Relaxed structures from a DFT study of InMe3 adsorbed on Si(100)-(2×1), with one Cl on each dimer atom

They can include metastable forms and reference structures, such as a clean host or a free molecule. Learned potentials proposed many of the starting structures, and made any amorphous part.

A slab (C3Cl8H25InSi56), relaxed in r2SCAN+rVV10 with the first 32 atoms held:
93
Lattice="10.8715 0 0 0 10.8715 0 0 0 32" pbc="T T F"
H 0.805 0.805 5.004
H 6.24 0.804 5
H 1.913 1.913 5.004
H 7.35 1.914 5
H 3.523 3.523 5.004
H 8.958 3.522 5
H 4.63 4.63 5.004
H 10.068 4.632 5
H 0.804 6.24 5
H 6.241 6.241 5.004
H 7.348 7.348 5.004
H 1.914 7.35 5
H 3.522 8.958 5
H 8.959 8.959 5.004
H 4.632 10.068 5
H 10.066 10.066 5.004
Si 0 0 5.927
Si 5.436 0 5.927
Si 2.718 2.718 5.927
Si 8.154 2.718 5.927
Si 0 5.436 5.927
Si 5.436 5.436 5.927
Si 2.718 8.154 5.927
Si 8.154 8.154 5.927
Si 4.077 1.359 7.286
Si 9.513 1.359 7.286
Si 1.359 4.077 7.286
Si 6.795 4.077 7.286
Si 4.077 6.795 7.286
Si 9.513 6.795 7.286
Si 1.359 9.513 7.286
Si 6.795 9.513 7.286
Si 8.132 0.022 8.643
Si 5.459 2.696 8.643
Si 10.85 2.74 8.644
Si 8.176 5.414 8.642
Si 2.697 5.457 8.643
Si 0.021 8.133 8.643
Si 5.415 8.176 8.644
Si 2.74 10.85 8.642
Si 1.359 1.357 9.922
Si 4.078 4.076 9.921
Si 6.797 6.795 9.922
Si 9.512 9.513 9.923
Si 6.795 1.359 10.079
Si 9.51 4.077 10.078
Si 1.359 6.795 10.076
Si 4.077 9.515 10.077
Si -0.001 -0.001 11.246
Si 2.721 2.714 11.242
Si 5.44 5.433 11.242
Si 8.155 8.154 11.246
Si 5.437 0.001 11.477
Si 8.153 2.717 11.477
Si 10.869 5.438 11.472
Si 2.716 8.156 11.471
Si 9.579 1.292 12.728
Si 4.011 1.424 12.73
Si 1.419 4.006 12.715
Si 6.729 4.143 12.731
Si 4.147 6.735 12.714
Si 9.448 6.862 12.728
Si 6.861 9.447 12.727
Si 1.291 9.577 12.727
Si 2.215 0.498 13.941
Si 0.505 2.213 13.941
Si 4.928 3.225 13.944
Si 3.22 4.934 13.907
Si 7.654 5.939 13.943
Si 5.94 7.649 13.94
Si 10.369 8.656 13.948
Si 8.657 10.368 13.943
Cl 2.673 5.483 15.831
Cl 8.151 0.003 15.872
Cl 0.013 2.723 15.873
Cl 5.383 2.768 15.899
Cl 8.152 5.441 15.874
Cl 5.431 8.146 15.871
Cl 10.866 8.158 15.881
Cl 2.713 10.863 15.87
H 2.402 2.358 17.726
H 5.758 5.799 17.763
H 1.002 5.843 18.587
H 2.247 7.111 18.579
C 2.903 2.556 18.675
H 6.24 4.382 18.707
In 3.486 4.645 18.747
C 5.571 5.243 18.683
H 3.764 1.892 18.754
C 1.948 6.162 19.028
H 2.2 2.325 19.476
H 5.807 5.9 19.521
H 1.784 6.33 20.094

A slab (C3Cl8H25InSi56), relaxed in r2SCAN+rVV10 with the first 32 atoms held:
93
Lattice="10.8715 0 0 0 10.8715 0 0 0 32" pbc="T T F"
H 0.805 0.805 5.004
H 6.24 0.804 5
H 1.913 1.913 5.004
H 7.35 1.914 5
H 3.523 3.523 5.004
H 8.958 3.522 5
H 4.63 4.63 5.004
H 10.068 4.632 5
H 0.804 6.24 5
H 6.241 6.241 5.004
H 7.348 7.348 5.004
H 1.914 7.35 5
H 3.522 8.958 5
H 8.959 8.959 5.004
H 4.632 10.068 5
H 10.066 10.066 5.004
Si 0 0 5.927
Si 5.436 0 5.927
Si 2.718 2.718 5.927
Si 8.154 2.718 5.927
Si 0 5.436 5.927
Si 5.436 5.436 5.927
Si 2.718 8.154 5.927
Si 8.154 8.154 5.927
Si 4.077 1.359 7.286
Si 9.513 1.359 7.286
Si 1.359 4.077 7.286
Si 6.795 4.077 7.286
Si 4.077 6.795 7.286
Si 9.513 6.795 7.286
Si 1.359 9.513 7.286
Si 6.795 9.513 7.286
Si 8.132 0.022 8.643
Si 5.458 2.696 8.642
Si 10.85 2.74 8.643
Si 8.175 5.415 8.642
Si 2.696 5.458 8.643
Si 0.022 8.132 8.642
Si 5.414 8.176 8.643
Si 2.74 10.849 8.642
Si 1.36 1.359 9.921
Si 4.08 4.078 9.921
Si 6.795 6.796 9.923
Si 9.513 9.511 9.922
Si 6.793 1.359 10.077
Si 9.512 4.078 10.076
Si 1.359 6.797 10.077
Si 4.077 9.513 10.078
Si 2.722 2.717 11.24
Si 5.437 5.437 11.245
Si 8.154 8.154 11.246
Si 0.002 10.869 11.242
Si 5.435 0 11.476
Si 8.151 2.721 11.471
Si 10.869 5.44 11.471
Si 2.718 8.155 11.476
Si 9.573 1.29 12.715
Si 4.012 1.427 12.728
Si 1.429 4.018 12.713
Si 6.73 4.145 12.727
Si 4.143 6.73 12.726
Si 9.446 6.861 12.729
Si 6.86 9.447 12.726
Si 1.292 9.578 12.73
Si 2.211 0.508 13.94
Si 0.503 2.217 13.907
Si 4.935 3.223 13.941
Si 3.221 4.932 13.938
Si 7.651 5.939 13.947
Si 5.939 7.651 13.942
Si 10.368 8.656 13.944
Si 8.657 10.369 13.939
Cl 10.836 2.758 15.836
Cl 8.158 0.008 15.869
Cl 2.672 0.051 15.894
Cl 5.431 2.727 15.873
Cl 2.708 5.427 15.87
Cl 8.151 5.443 15.88
Cl 5.432 8.156 15.871
Cl 10.864 8.165 15.877
H 10.523 10.667 17.755
H 3.206 3.254 17.954
H 10.629 4.515 18.527
H 3.635 1.65 18.575
H 9.329 3.31 18.642
C 3.005 2.524 18.739
H 1.056 10.121 18.683
C 0.222 10.822 18.672
In 0.897 2.011 18.757
C 10.306 3.603 19.03
H 10.433 10.6 19.513
H 3.28 2.98 19.693
H 10.194 3.828 20.093

A slab (C3Cl8H25InSi56), relaxed in r2SCAN+rVV10 with the first 32 atoms held:
93
Lattice="10.8715 0 0 0 10.8715 0 0 0 32" pbc="T T F"
H 0.805 0.805 5.004
H 6.24 0.804 5
H 1.913 1.913 5.004
H 7.35 1.914 5
H 3.523 3.523 5.004
H 8.958 3.522 5
H 4.63 4.63 5.004
H 10.068 4.632 5
H 0.804 6.24 5
H 6.241 6.241 5.004
H 7.348 7.348 5.004
H 1.914 7.35 5
H 3.522 8.958 5
H 8.959 8.959 5.004
H 4.632 10.068 5
H 10.066 10.066 5.004
Si 0 0 5.927
Si 5.436 0 5.927
Si 2.718 2.718 5.927
Si 8.154 2.718 5.927
Si 0 5.436 5.927
Si 5.436 5.436 5.927
Si 2.718 8.154 5.927
Si 8.154 8.154 5.927
Si 4.077 1.359 7.286
Si 9.513 1.359 7.286
Si 1.359 4.077 7.286
Si 6.795 4.077 7.286
Si 4.077 6.795 7.286
Si 9.513 6.795 7.286
Si 1.359 9.513 7.286
Si 6.795 9.513 7.286
Si 8.132 0.022 8.643
Si 5.459 2.695 8.643
Si 10.85 2.74 8.644
Si 8.176 5.414 8.641
Si 2.697 5.457 8.643
Si 0.021 8.133 8.643
Si 5.414 8.176 8.644
Si 2.74 10.85 8.642
Si 1.359 1.356 9.922
Si 4.078 4.076 9.921
Si 6.798 6.795 9.922
Si 9.512 9.514 9.924
Si 6.795 1.359 10.08
Si 9.509 4.077 10.077
Si 1.359 6.796 10.076
Si 4.077 9.516 10.078
Si -0.001 0 11.247
Si 2.721 2.713 11.241
Si 5.44 5.434 11.241
Si 8.154 8.155 11.247
Si 5.436 0.002 11.479
Si 8.152 2.718 11.478
Si 10.868 5.439 11.47
Si 2.716 8.158 11.471
Si 9.579 1.294 12.729
Si 4.011 1.426 12.732
Si 1.417 4.005 12.71
Si 6.728 4.143 12.732
Si 4.149 6.737 12.712
Si 9.448 6.864 12.728
Si 6.86 9.447 12.73
Si 1.291 9.578 12.729
Si 2.215 0.5 13.943
Si 0.506 2.215 13.942
Si 4.925 3.229 13.947
Si 3.216 4.938 13.9
Si 7.655 5.939 13.942
Si 5.94 7.648 13.944
Si 10.368 8.658 13.95
Si 8.656 10.37 13.943
Cl 2.642 5.503 15.812
Cl 8.149 0.005 15.872
Cl 0.018 2.725 15.875
Cl 5.378 2.775 15.902
Cl 8.165 5.438 15.87
Cl 5.432 8.129 15.879
Cl 10.858 8.163 15.885
Cl 2.713 10.869 15.873
H 5.75 5.533 17.65
H 2.459 2.413 17.725
H 0.828 5.832 18.477
H 1.999 7.167 18.533
C 2.922 2.654 18.683
In 3.369 4.778 18.739
C 5.42 5.486 18.689
H 3.821 2.047 18.793
C 1.734 6.2 18.962
H 5.513 6.483 19.119
H 6.084 4.803 19.22
H 2.215 2.389 19.47
H 1.512 6.349 20.021

A slab (C3Cl8H25InSi56), relaxed in r2SCAN+rVV10 with the first 32 atoms held:
93
Lattice="10.8715 0 0 0 10.8715 0 0 0 32" pbc="T T F"
H 0.805 0.805 5.004
H 6.24 0.804 5
H 1.913 1.913 5.004
H 7.35 1.914 5
H 3.523 3.523 5.004
H 8.958 3.522 5
H 4.63 4.63 5.004
H 10.068 4.632 5
H 0.804 6.24 5
H 6.241 6.241 5.004
H 7.348 7.348 5.004
H 1.914 7.35 5
H 3.522 8.958 5
H 8.959 8.959 5.004
H 4.632 10.068 5
H 10.066 10.066 5.004
Si 0 0 5.927
Si 5.436 0 5.927
Si 2.718 2.718 5.927
Si 8.154 2.718 5.927
Si 0 5.436 5.927
Si 5.436 5.436 5.927
Si 2.718 8.154 5.927
Si 8.154 8.154 5.927
Si 4.077 1.359 7.286
Si 9.513 1.359 7.286
Si 1.359 4.077 7.286
Si 6.795 4.077 7.286
Si 4.077 6.795 7.286
Si 9.513 6.795 7.286
Si 1.359 9.513 7.286
Si 6.795 9.513 7.286
Si 8.132 0.022 8.644
Si 5.459 2.695 8.643
Si 10.85 2.74 8.644
Si 8.175 5.415 8.642
Si 2.697 5.458 8.642
Si 0.021 8.134 8.643
Si 5.414 8.176 8.644
Si 2.74 10.849 8.641
Si 1.358 1.355 9.92
Si 4.078 4.076 9.921
Si 6.796 6.795 9.923
Si 9.512 9.514 9.925
Si 6.795 1.358 10.08
Si 9.51 4.077 10.076
Si 1.36 6.796 10.076
Si 4.078 9.516 10.078
Si 0 0.001 11.248
Si 2.721 2.711 11.238
Si 5.438 5.433 11.242
Si 8.153 8.155 11.248
Si 5.436 0.001 11.479
Si 8.153 2.718 11.477
Si 10.869 5.439 11.468
Si 2.716 8.159 11.472
Si 9.58 1.296 12.73
Si 4.012 1.427 12.731
Si 1.419 4.005 12.706
Si 6.729 4.143 12.729
Si 4.149 6.739 12.715
Si 9.451 6.864 12.726
Si 6.86 9.447 12.732
Si 1.294 9.581 12.73
Si 2.217 0.505 13.945
Si 0.507 2.218 13.944
Si 4.928 3.23 13.946
Si 3.216 4.936 13.898
Si 7.659 5.937 13.938
Si 5.944 7.644 13.944
Si 10.369 8.66 13.946
Si 8.657 10.371 13.942
Cl 2.602 5.44 15.814
Cl 2.715 0.004 15.876
Cl 8.148 0 15.872
Cl 0.022 2.719 15.879
Cl 5.391 2.776 15.898
Cl 8.173 5.434 15.866
Cl 5.425 8.107 15.881
Cl 10.86 8.173 15.884
H 2.656 8.314 17.487
H 5.931 5.455 17.794
C 3.022 8.148 18.502
H 0.863 5.055 18.583
H 1.991 3.686 18.667
H 3.909 8.763 18.652
C 5.481 5.297 18.775
In 3.44 6.027 18.75
H 5.527 4.234 19.012
C 1.765 4.676 19.066
H 2.243 8.472 19.194
H 6.077 5.849 19.504
H 1.56 4.574 20.134

A slab (C3Cl8H25InSi56), relaxed in r2SCAN+rVV10 with the first 32 atoms held:
93
Lattice="10.8715 0 0 0 10.8715 0 0 0 32" pbc="T T F"
H 0.805 0.805 5.004
H 6.24 0.804 5
H 1.913 1.913 5.004
H 7.35 1.914 5
H 3.523 3.523 5.004
H 8.958 3.522 5
H 4.63 4.63 5.004
H 10.068 4.632 5
H 0.804 6.24 5
H 6.241 6.241 5.004
H 7.348 7.348 5.004
H 1.914 7.35 5
H 3.522 8.958 5
H 8.959 8.959 5.004
H 4.632 10.068 5
H 10.066 10.066 5.004
Si 0 0 5.927
Si 5.436 0 5.927
Si 2.718 2.718 5.927
Si 8.154 2.718 5.927
Si 0 5.436 5.927
Si 5.436 5.436 5.927
Si 2.718 8.154 5.927
Si 8.154 8.154 5.927
Si 4.077 1.359 7.286
Si 9.513 1.359 7.286
Si 1.359 4.077 7.286
Si 6.795 4.077 7.286
Si 4.077 6.795 7.286
Si 9.513 6.795 7.286
Si 1.359 9.513 7.286
Si 6.795 9.513 7.286
Si 8.132 0.022 8.643
Si 5.458 2.696 8.642
Si 10.85 2.739 8.642
Si 8.177 5.414 8.643
Si 2.696 5.458 8.643
Si 0.021 8.133 8.643
Si 5.415 8.176 8.642
Si 2.74 10.849 8.643
Si 1.359 1.358 9.921
Si 4.078 4.076 9.921
Si 6.795 6.795 9.92
Si 9.512 9.514 9.924
Si 6.795 1.359 10.077
Si 9.513 4.076 10.077
Si 1.358 6.795 10.077
Si 4.077 9.512 10.077
Si 0 0.003 11.246
Si 2.716 2.717 11.24
Si 5.437 5.437 11.241
Si 8.151 8.154 11.244
Si 5.435 0.001 11.474
Si 8.153 2.719 11.475
Si 0.002 5.434 11.473
Si 2.72 8.152 11.474
Si 9.577 1.296 12.729
Si 4.01 1.426 12.723
Si 1.437 4.016 12.722
Si 6.729 4.145 12.724
Si 4.134 6.714 12.723
Si 9.445 6.859 12.721
Si 6.859 9.448 12.727
Si 1.296 9.579 12.724
Si 2.211 0.509 13.935
Si 0.505 2.224 13.933
Si 4.916 3.239 13.923
Si 7.652 5.939 13.941
Si 5.934 7.643 13.924
Si 10.368 8.656 13.932
Si 8.658 10.367 13.94
Si 3.209 4.941 13.971
C 2.798 5.345 15.764
H 2.004 6.094 15.813
Cl 2.701 0.018 15.88
Cl 0.037 2.758 15.869
Cl 5.399 2.751 15.878
Cl 8.156 5.457 15.875
Cl 5.408 8.126 15.869
Cl 10.856 8.137 15.869
Cl 8.164 10.863 15.877
H 3.703 5.724 16.246
H 2.462 4.429 16.256
H 2.635 8.193 17.568
Cl 10.855 5.488 18.427
H 2.667 3.136 18.589
C 2.771 7.889 18.606
In 2.341 5.798 18.75
H 4.27 3.869 18.861
H 3.788 8.121 18.919
C 3.221 3.889 19.15
H 2.058 8.436 19.222
H 3.139 3.664 20.213

A slab (C3Cl8H25InSi56), relaxed in r2SCAN+rVV10 with the first 32 atoms held:
93
Lattice="10.8715 0 0 0 10.8715 0 0 0 32" pbc="T T F"
H 0.805 0.805 5.004
H 6.24 0.804 5
H 1.913 1.913 5.004
H 7.35 1.914 5
H 3.523 3.523 5.004
H 8.958 3.522 5
H 4.63 4.63 5.004
H 10.068 4.632 5
H 0.804 6.24 5
H 6.241 6.241 5.004
H 7.348 7.348 5.004
H 1.914 7.35 5
H 3.522 8.958 5
H 8.959 8.959 5.004
H 4.632 10.068 5
H 10.066 10.066 5.004
Si 0 0 5.927
Si 5.436 0 5.927
Si 2.718 2.718 5.927
Si 8.154 2.718 5.927
Si 0 5.436 5.927
Si 5.436 5.436 5.927
Si 2.718 8.154 5.927
Si 8.154 8.154 5.927
Si 4.077 1.359 7.286
Si 9.513 1.359 7.286
Si 1.359 4.077 7.286
Si 6.795 4.077 7.286
Si 4.077 6.795 7.286
Si 9.513 6.795 7.286
Si 1.359 9.513 7.286
Si 6.795 9.513 7.286
Si 8.132 0.022 8.643
Si 5.458 2.696 8.642
Si 10.85 2.739 8.643
Si 8.177 5.414 8.643
Si 2.697 5.457 8.643
Si 0.021 8.133 8.643
Si 5.415 8.176 8.642
Si 2.74 10.849 8.643
Si 1.359 1.358 9.921
Si 4.078 4.076 9.922
Si 6.795 6.795 9.92
Si 9.512 9.514 9.925
Si 6.795 1.359 10.078
Si 9.514 4.076 10.078
Si 1.358 6.795 10.077
Si 4.077 9.512 10.077
Si 0 0.002 11.247
Si 2.716 2.717 11.241
Si 5.437 5.437 11.242
Si 8.152 8.154 11.244
Si 5.435 0.001 11.474
Si 8.153 2.718 11.475
Si 0.002 5.433 11.474
Si 2.721 8.151 11.474
Si 9.577 1.295 12.73
Si 4.011 1.426 12.724
Si 1.437 4.016 12.723
Si 6.729 4.144 12.725
Si 4.135 6.714 12.723
Si 9.445 6.859 12.722
Si 6.859 9.448 12.728
Si 1.296 9.578 12.724
Si 2.211 0.508 13.935
Si 0.506 2.224 13.934
Si 4.916 3.238 13.924
Si 7.652 5.938 13.942
Si 5.934 7.642 13.924
Si 10.368 8.656 13.933
Si 8.658 10.367 13.94
Si 3.21 4.94 13.972
C 2.802 5.346 15.765
H 2.012 6.099 15.816
Cl 2.702 0.016 15.88
Cl 0.04 2.757 15.871
Cl 5.397 2.752 15.88
Cl 8.155 5.456 15.876
Cl 5.408 8.124 15.869
Cl 10.854 8.137 15.87
Cl 8.164 10.863 15.877
H 3.71 5.721 16.246
H 2.462 4.431 16.258
H 2.619 8.202 17.556
Cl 0.008 5.482 18.435
H 2.722 3.151 18.59
C 2.778 7.901 18.592
In 2.364 5.808 18.751
H 4.311 3.897 18.905
H 3.799 8.141 18.884
C 3.254 3.907 19.166
H 2.074 8.445 19.221
H 3.146 3.678 20.227

The free adsorbate (C3H9In), relaxed in r2SCAN+rVV10:
13
C3H9In
In 0.014 -0.013 -0.002
C -0.564 -2.1 -0.117
H -1.021 -2.296 -1.089
H -1.306 -2.334 0.647
H 0.291 -2.765 0.001
C 2.096 0.583 -0.123
H 2.767 -0.273 -0.086
H 2.343 1.263 0.694
H 2.269 1.12 -1.058
C -1.519 1.504 0.239
H -1.205 2.459 -0.183
H -2.456 1.198 -0.227
H -1.709 1.655 1.304
